Relaxed structures from a DFT study of these cases:
- an O vacancy near the interface of amorphous HfO2 on amorphous InGaZn4O7
- an O vacancy with added F near the interface of amorphous HfO2 on amorphous InGaZn4O7

They can include metastable forms and reference structures, such as a clean host or a free molecule. Learned potentials proposed many of the starting structures, and made any amorphous part.

A periodic cell (FGa11Hf40In11O157Zn44, charge -1), relaxed in HSE06:
264
Lattice="11 0 0 0 11 0 0 0 26.5684" pbc="T T T"
O 4.387 8.6 0.119
O 10.944 7.095 0.544
O 2.948 6.458 0.646
In 1.429 2.498 0.852
O 6.759 8.95 0.925
O 9.703 9.473 0.881
Zn 7.346 7.09 1.119
Zn 0.138 10.771 1.065
O 6.167 5.53 1.302
Zn 5.918 1.776 1.429
O 1.28 4.463 1.449
O 1.872 9.951 1.394
Zn 2.872 8.348 1.452
O 5.166 10.967 1.505
In 7.977 10.481 1.592
O 10.847 1.554 2.033
Zn 4.428 6.017 1.973
Zn 3.314 0.051 2.126
Zn 10.162 7.888 2.188
O 7.823 1.403 2.31
O 2.607 1.841 2.451
Zn 5.524 9.132 2.53
O 5.422 3.206 2.603
O 8.903 4.088 2.708
Zn 6.931 4.37 2.688
Ga 9.297 2.327 2.837
O 8.433 7.212 2.783
O 4.224 7.78 2.877
Zn 1.463 5.166 3.192
O 3.453 5.393 3.588
O 7.043 9.937 3.582
Zn 0.973 1.833 3.737
In 3.712 3.195 3.69
O 0.112 6.491 3.657
O 10.287 9.164 3.902
O 3.98 10.515 3.963
In 9.042 5.672 4.149
Zn 5.748 0.222 4.383
O 1.716 3.529 4.389
O 10.004 1.855 4.547
Zn 8.232 8.677 4.455
O 7.064 4.897 4.598
Ga 3.608 6.989 4.633
O 2.194 8.319 4.576
Zn 10.163 10.927 4.742
Ga 0.405 7.935 4.77
O 4.919 2.041 5.009
O 1.313 0.285 5.11
Ga 2.751 9.997 5.16
Zn 6.302 3.346 5.383
O 8.323 7.176 5.657
O 5.066 7.344 5.694
Zn 1.067 4.664 5.894
O 10.061 4.935 5.877
Zn 6.552 6.117 6.117
O 8.913 10.325 6.095
O 2.446 6.051 6.243
Zn 9.543 3.038 6.292
O 7.63 2.251 6.406
O 5.968 10.791 6.355
O 0.119 7.919 6.576
Ga 1.245 1.34 6.661
Zn 5.355 8.939 6.741
Zn 4.73 1.343 6.79
Ga 7.663 0.431 6.862
O 0.569 2.997 6.921
O 5.443 4.452 6.92
O 3.292 9.461 6.875
In 9.494 6.553 7.323
O 2.908 1.107 7.421
Zn 10.239 9.567 7.372
Zn 3.783 5.254 7.501
Zn 2.017 7.63 7.55
O 0.141 0.315 7.724
O 7.633 5.602 7.947
F 8.982 3.159 8.3
In 6.868 3.554 8.307
O 6.356 8.328 8.343
O 5.324 2.051 8.513
Ga 2.711 10.427 8.47
O 7.698 0.242 8.691
Zn 0.68 3.925 8.695
O 10.771 5.641 8.741
O 9.421 8.404 8.745
O 3.51 6.897 8.831
O 1.478 9.075 8.844
O 2.677 4.166 8.891
Zn 3.373 2.367 9.202
Ga 0.331 0.932 9.464
Zn 4.661 8.336 9.453
Zn 5.785 0.513 9.562
In 6.726 6.425 9.599
O 4.25 10.229 9.591
O 2.127 0.702 9.828
In 7.72 9.334 9.768
O 0.076 2.623 9.95
O 5.331 4.969 10.133
In 10.937 8.957 10.276
Zn 8.262 1.38 10.389
O 10.136 10.916 10.367
O 7.333 3.13 10.459
In 3.309 5.532 10.457
Ga 10.292 5.934 10.462
O 6.115 8.005 10.841
O 8.439 6.132 10.859
O 4.051 2.117 11.058
O 0.499 7.159 11.111
O 6.947 10.99 11.068
Zn 5.553 3.38 11.334
O 8.951 8.891 11.475
In 3.361 10.999 11.524
Zn 8.418 4.279 11.623
O 10.408 4.59 11.737
Zn 10.788 2.666 11.831
O 3.703 6.992 12.016
O 1.609 9.853 11.962
O 2.308 4.649 12.114
Zn 2.049 7.999 12.165
Zn 9.435 10.648 12.216
O 9.097 1.63 12.278
Zn 2.733 2.7 12.401
Zn 8.306 7.4 12.515
Ga 5.188 7.971 12.51
O 4.736 9.755 12.583
Zn 6.393 10.804 12.914
O 1.035 1.852 13.034
Zn 0.567 5.489 13.07
O 5.145 4.016 13.192
O 6.534 7.058 13.411
O 3.744 0.949 13.466
O 8.187 4.127 13.568
Zn 3.486 5.093 13.665
Zn 1.056 10.888 13.702
O 6.553 1.621 13.787
Ga 8.271 2.293 13.839
O 1.394 7.162 13.785
O 9.538 6.696 13.887
O 10.199 10.008 13.876
Zn 6.49 5.111 13.959
Zn 10.74 8.154 14.325
O 7.159 9.615 14.29
O 2.957 3.206 14.423
Zn 4.084 10.281 14.61
Hf 4.817 2.249 14.675
O 10.936 4.301 14.651
O 4.503 8.238 14.757
O 2.182 9.77 14.927
Hf 1.133 2.717 15.011
O 9.287 1.553 15.179
Hf 9.272 5.285 15.339
Hf 2.572 7.744 15.425
Hf 8.735 10.355 15.369
O 3.095 5.783 15.46
Hf 6.498 7.87 15.514
O 7.256 5.918 15.606
O 0.948 0.897 15.651
O 4.783 0.712 16.031
O 5.101 3.784 16.052
O 8.463 8.37 16.107
O 0.633 7.981 16.16
O 8.196 3.795 16.251
O 7.544 0.474 16.569
O 10.23 10.022 16.628
O 1.841 3.332 16.834
Hf 1.291 10.29 16.878
O 5.378 6.566 17.024
O 5.875 9.107 17.017
Hf 3.394 4.646 17.134
O 9.812 6.047 17.13
Hf 8.736 2.091 17.22
O 2.886 8.763 17.214
Hf 6.592 4.723 17.372
Hf 10.072 8.057 17.451
Hf 5.848 0.076 17.674
O 1.937 0.697 18.106
O 10.253 3.52 18.056
Hf 4.475 7.931 18.187
O 10.136 1.045 18.313
O 7.237 2.846 18.327
O 2.985 6.223 18.348
Hf 0.905 2.303 18.524
O 4.885 4.257 18.512
O 0.3 9.397 18.65
O 7.677 5.806 18.751
O 8.739 8.656 18.924
O 7.477 0.263 19.032
O 4.724 9.88 18.969
O 5.084 1.48 19.222
O 2.314 3.788 19.238
Hf 9.549 5.095 19.192
O 0.312 6.856 19.356
Hf 9.351 10.598 19.573
O 5.628 7.425 19.84
Hf 4.179 3.215 20.095
Hf 1.845 5.665 20.1
Hf 7.196 1.968 20.318
Hf 7.656 7.676 20.303
O 8.646 3.615 20.37
Hf 1.051 8.748 20.37
O 0.622 1.981 20.526
O 2.387 10.287 20.584
Hf 4.345 10.954 20.565
O 10.935 4.661 20.729
O 2.739 7.557 20.657
O 8.971 1.105 20.853
O 8.979 6.388 20.934
O 5.89 3.394 21.115
O 10.868 10.32 21.06
O 3.323 1.646 21.191
O 3.57 4.981 21.202
O 8.347 9.496 21.293
O 6.147 0.502 21.439
Hf 10.002 2.719 21.571
Hf 4.686 7.366 21.677
Hf 1.571 0.693 21.851
O 4.707 9.427 21.899
O 10.953 7.969 22.067
O 6.703 7.971 22.165
O 1.396 5.915 22.319
Hf 10.218 5.877 22.467
O 5.746 5.867 22.64
O 7.848 2.521 22.667
Hf 6.587 10.025 22.723
O 10.832 1.142 22.943
Hf 9.882 9.842 22.856
O 1.736 3.236 22.974
Hf 6.536 4.05 22.974
O 1.613 9.713 23.029
Hf 2.952 4.662 23.146
O 10.297 3.928 23.19
O 8.273 5.472 23.439
O 3.564 7.258 23.367
Hf 1.538 7.696 23.455
O 4.617 3.467 23.638
O 8.279 10.868 23.561
O 2.34 0.973 23.802
O 8.836 8.249 23.786
Hf 7.106 7.062 24.099
O 5.73 0.579 24.238
Hf 0.539 2.445 24.491
O 10.959 6.709 24.472
O 6.064 8.879 24.503
Hf 7.749 1.485 24.657
O 10.768 9.659 24.753
Hf 4.049 1.869 24.865
Zn 9.136 4.117 24.884
O 2.458 5.654 24.859
O 7.176 3.557 24.964
Hf 1.832 10.41 25.033
O 9.536 2.086 25.097
O 5.591 6.102 25.245
O 2.14 8.384 25.274
Hf 3.9 7.142 25.474
O 2.391 2.881 25.607
Hf 9.846 8.082 25.649
O 10.985 4.09 25.726
O 3.668 0.009 25.752
O 8.183 6.99 25.91
O 0.797 0.871 26.052
Hf 5.563 10.165 26.073
O 7.293 0.364 26.318
Zn 5.902 4.385 26.257
O 5.112 2.584 26.376
Hf 1.087 5.628 26.392

A periodic cell (FGa11Hf40In11O157Zn44, charge -1), relaxed in HSE06:
264
Lattice="11 0 0 0 11 0 0 0 26.5684" pbc="T T T"
O 4.388 8.605 0.12
O 10.946 7.098 0.546
O 2.947 6.464 0.651
In 1.458 2.498 0.854
O 6.77 8.947 0.911
O 9.711 9.476 0.883
Zn 7.347 7.084 1.109
Zn 0.149 10.772 1.058
O 6.171 5.529 1.311
Zn 5.913 1.772 1.413
Zn 2.866 8.356 1.441
O 1.87 9.958 1.444
O 1.281 4.461 1.461
O 5.167 10.962 1.504
In 7.981 10.483 1.578
O 10.866 1.559 2.035
Zn 4.426 6.015 1.969
Zn 3.321 0.059 2.144
Zn 10.171 7.892 2.184
O 7.825 1.403 2.307
O 2.627 1.858 2.467
Zn 5.53 9.133 2.503
O 5.409 3.208 2.575
O 8.907 4.09 2.688
Zn 6.926 4.351 2.694
Ga 9.306 2.33 2.804
O 8.439 7.204 2.785
O 4.226 7.791 2.867
Zn 1.482 5.154 3.208
O 3.463 5.399 3.599
O 7.055 9.924 3.569
Zn 0.991 1.834 3.733
In 3.75 3.194 3.729
O 0.119 6.482 3.663
O 10.268 9.154 3.914
O 3.987 10.557 3.984
In 9.059 5.658 4.14
Zn 5.778 0.217 4.381
O 1.741 3.517 4.429
Zn 8.222 8.627 4.405
O 9.981 1.865 4.532
O 7.097 4.864 4.603
Ga 3.614 7.023 4.607
O 2.189 8.339 4.571
Zn 10.166 10.923 4.749
Ga 0.406 7.933 4.773
O 5.016 2.067 5.035
O 1.298 0.298 5.1
Ga 2.75 10.016 5.163
Zn 6.389 3.345 5.487
O 8.298 7.162 5.665
O 5.066 7.375 5.671
Zn 1.062 4.657 5.916
O 10.06 4.923 5.878
Zn 6.541 6.131 6.076
Zn 9.587 3.017 6.212
O 2.412 6.067 6.237
O 8.961 10.412 6.156
O 6.017 10.828 6.34
O 0.092 7.909 6.571
Ga 1.243 1.337 6.669
O 7.744 2.377 6.692
Zn 5.377 8.966 6.741
Zn 4.718 1.315 6.795
Ga 7.692 0.473 6.936
O 5.428 4.516 6.885
O 3.309 9.493 6.867
O 0.512 2.98 6.961
In 9.486 6.558 7.329
O 2.905 1.136 7.409
Zn 10.251 9.567 7.414
Zn 3.765 5.286 7.472
Zn 2.003 7.595 7.556
O 0.271 0.24 7.769
O 7.7 5.474 7.999
O 6.37 8.252 8.309
In 6.618 3.63 8.435
O 5.263 2.023 8.535
Ga 2.66 10.401 8.468
O 7.575 0.112 8.708
Zn 0.752 3.957 8.734
O 10.713 5.575 8.746
O 2.742 4.181 8.833
O 3.533 6.878 8.821
O 9.435 8.377 8.768
F 9.497 2.09 8.926
O 1.507 8.978 8.853
Zn 3.249 2.312 9.232
Zn 4.664 8.328 9.424
Ga 0.252 1.07 9.454
Zn 5.763 0.477 9.587
In 6.758 6.442 9.569
O 4.249 10.201 9.571
O 2.104 0.598 9.819
In 7.731 9.304 9.801
O 5.37 4.93 10.044
O 0.695 2.692 10.151
Zn 8.262 1.385 10.336
In 0.002 9 10.318
In 3.334 5.507 10.433
O 10.211 10.928 10.414
O 7.31 3.149 10.453
Ga 10.271 5.954 10.464
O 6.132 8.012 10.819
O 8.425 6.152 10.872
O 6.972 0.016 11.104
O 4.01 2.127 11.066
O 0.494 7.151 11.112
Zn 5.532 3.353 11.36
O 8.964 8.903 11.494
In 3.333 10.984 11.509
Zn 8.39 4.293 11.632
O 10.371 4.589 11.726
Zn 10.783 2.678 11.837
O 3.737 6.969 11.99
O 1.607 9.803 11.978
O 2.299 4.68 12.101
Zn 2.077 7.954 12.154
Zn 9.404 10.688 12.206
O 9.101 1.682 12.264
Zn 2.645 2.717 12.343
Zn 8.308 7.415 12.527
Ga 5.2 7.98 12.481
O 4.729 9.75 12.557
Zn 6.368 10.822 12.924
O 1.013 1.834 13.079
Zn 0.539 5.507 13.055
O 5.138 4.04 13.177
O 6.526 7.075 13.412
O 3.746 0.929 13.467
O 8.172 4.149 13.577
Zn 3.471 5.098 13.655
Zn 1.04 10.888 13.695
O 6.542 1.649 13.778
Ga 8.263 2.313 13.829
O 1.393 7.17 13.784
O 9.547 6.706 13.883
O 10.181 10.031 13.871
Zn 6.474 5.123 13.974
Zn 10.741 8.178 14.308
O 7.133 9.632 14.302
O 2.946 3.211 14.394
O 10.93 4.313 14.65
Zn 4.066 10.288 14.61
Hf 4.795 2.253 14.661
O 4.483 8.266 14.769
O 2.154 9.801 14.946
Hf 1.128 2.732 15.018
O 9.266 1.562 15.172
Hf 9.268 5.299 15.339
Hf 2.557 7.761 15.426
Hf 8.723 10.368 15.364
O 3.09 5.801 15.451
Hf 6.484 7.888 15.511
O 7.25 5.936 15.609
O 0.916 0.94 15.718
O 4.775 0.734 16.038
O 5.102 3.804 16.035
O 8.451 8.379 16.099
O 0.616 7.99 16.154
O 8.197 3.81 16.255
O 7.538 0.484 16.575
O 10.212 10.034 16.63
O 1.864 3.353 16.838
Hf 1.275 10.309 16.894
O 5.36 6.567 17.023
O 5.868 9.114 17.021
Hf 3.406 4.67 17.122
O 9.805 6.057 17.134
Hf 8.738 2.099 17.212
O 2.871 8.769 17.222
Hf 6.589 4.729 17.369
Hf 10.054 8.069 17.44
Hf 5.841 0.086 17.673
O 1.946 0.696 18.134
O 10.257 3.529 18.052
Hf 4.465 7.939 18.186
O 10.132 1.053 18.316
O 7.237 2.849 18.323
O 2.982 6.229 18.355
Hf 0.912 2.309 18.515
O 4.885 4.258 18.508
O 0.283 9.403 18.652
O 7.672 5.815 18.755
O 8.727 8.66 18.922
O 7.47 0.263 19.035
O 4.718 9.886 18.97
O 5.084 1.486 19.226
Hf 9.546 5.098 19.189
O 2.307 3.788 19.257
O 0.316 6.862 19.369
Hf 9.346 10.603 19.569
O 5.619 7.426 19.839
Hf 4.176 3.22 20.092
Hf 1.846 5.668 20.101
Hf 7.192 1.97 20.311
Hf 7.649 7.673 20.294
O 8.642 3.617 20.367
Hf 1.044 8.746 20.367
O 0.616 1.986 20.522
O 2.384 10.287 20.584
Hf 4.34 10.957 20.566
O 10.928 4.665 20.733
O 2.735 7.562 20.664
O 8.965 1.107 20.854
O 8.977 6.392 20.931
O 5.889 3.398 21.114
O 10.863 10.323 21.058
O 3.318 1.65 21.189
O 3.577 4.994 21.203
O 8.343 9.498 21.295
O 6.144 0.505 21.44
Hf 9.998 2.721 21.567
Hf 4.681 7.366 21.674
Hf 1.566 0.697 21.838
O 4.705 9.427 21.899
O 10.947 7.971 22.069
O 6.701 7.967 22.16
O 1.394 5.919 22.321
Hf 10.218 5.877 22.459
O 7.848 2.523 22.672
O 5.742 5.87 22.651
Hf 6.59 10.022 22.713
O 10.832 1.146 22.944
Hf 9.877 9.846 22.851
O 1.74 3.25 22.981
Hf 6.536 4.053 22.97
O 1.611 9.715 23.024
Hf 2.958 4.675 23.147
O 10.297 3.927 23.191
O 8.272 5.475 23.433
O 3.56 7.254 23.368
Hf 1.534 7.699 23.454
O 4.619 3.471 23.635
O 8.276 10.869 23.562
O 2.341 0.979 23.791
O 8.83 8.253 23.789
Hf 7.104 7.062 24.096
O 5.727 0.581 24.237
Hf 0.539 2.453 24.488
O 10.961 6.713 24.474
O 6.061 8.879 24.499
Hf 7.75 1.492 24.65
O 10.767 9.66 24.749
Hf 4.05 1.869 24.853
Zn 9.135 4.122 24.883
O 2.459 5.655 24.868
O 7.176 3.563 24.964
Hf 1.83 10.417 25.014
O 9.535 2.088 25.1
O 5.591 6.109 25.255
O 2.142 8.394 25.273
Hf 3.898 7.146 25.474
O 2.392 2.883 25.606
Hf 9.847 8.081 25.642
O 3.664 0.009 25.747
O 10.984 4.095 25.728
O 8.189 6.981 25.907
O 0.804 0.872 26.053
Hf 5.56 10.169 26.06
O 7.286 0.372 26.317
Zn 5.902 4.387 26.258
O 5.11 2.584 26.365
Hf 1.086 5.625 26.398
